Relaxed surfaces of AgSe (Cmcm)

Miller indices refer to the conventional cell with roughly a = 4.3 Å, b = 7.8 Å, c = 18.8 Å. A slab's termination, or an adsorbate's site, needn't be the most stable one. Unless it was free, the lattice is the bulk crystal's, which may come from another functional.

A (130) slab (30 Ag and 30 Se atoms), relaxed in r2SCAN with the first 16 atoms held:
60
Lattice="7.4729 0 0 0 18.1401 0 0 0 24.6884" pbc="T T F"
Se 4.911 13.605 10.791
Ag 7.439 13.605 10.852
Ag 0.436 4.535 11.624
Se 2.964 4.535 11.686
Se 5.799 10.243 12.251
Ag 0.829 11.042 12.271
Ag 0.829 16.168 12.271
Se 5.799 16.968 12.251
Se 5.912 1.172 12.437
Ag 3.409 1.972 12.418
Ag 3.409 7.098 12.418
Se 5.912 7.898 12.437
Se 1.274 13.605 13.003
Ag 3.803 13.605 13.064
Ag 4.273 4.535 13.836
Se 6.801 4.535 13.898
Se 3.26 4.535 6.826
Se 5.199 10.123 7.853
Se 5.199 17.088 7.853
Se 5.453 1.218 8.103
Se 5.453 7.852 8.103
Ag 3.038 2.248 8.165
Ag 1.205 4.535 8.198
Ag 3.038 6.822 8.165
Se 0.668 13.605 8.199
Ag 7.086 11.391 9.001
Ag 7.086 15.819 9.001
Ag 3.989 4.535 9.376
Se 6.556 4.535 9.467
Ag 2.791 13.605 9.451
Se 1.874 10.245 9.999
Se 1.874 16.965 9.999
Ag 6.948 1.974 10.143
Ag 6.948 7.096 10.143
Ag 4.333 11.108 10.098
Ag 4.333 16.103 10.098
Se 1.978 1.166 10.258
Se 1.978 7.904 10.258
Se 2.26 10.236 14.43
Se 2.26 16.974 14.43
Ag 4.763 11.044 14.545
Ag 4.763 16.166 14.545
Ag 7.379 2.038 14.59
Ag 7.379 7.032 14.59
Se 2.364 1.175 14.69
Se 2.364 7.895 14.69
Ag 1.447 4.535 15.237
Se 5.155 13.605 15.221
Ag 0.249 13.605 15.313
Ag 4.625 2.321 15.687
Ag 4.625 6.749 15.687
Se 3.57 4.535 16.489
Ag 1.201 11.318 16.524
Ag 3.033 13.605 16.491
Ag 1.201 15.892 16.524
Se 6.258 10.288 16.585
Se 6.258 16.922 16.585
Se 6.512 1.053 16.835
Se 6.512 8.017 16.835
Se 0.979 13.605 17.862

A (001) slab (6 Ag and 6 Se atoms), relaxed in r2SCAN with the first 4 atoms held:
12
Lattice="4.2561 0 0 2.128 3.8841 0 0 0 29.977" pbc="T T F"
Ag 4.256 0.452 13.707
Se 2.128 1.818 13.707
Ag 2.128 2.675 16.27
Se 2.128 0.109 17.07
Ag 4.256 1.385 7.791
Se 2.128 0.011 7.955
Se 2.128 0.183 10.356
Ag 2.128 2.739 11.193
Se 4.256 3.832 19.411
Ag 4.256 1.282 20.34
Ag 2.128 2.915 22.497
Se 4.256 1.561 22.926
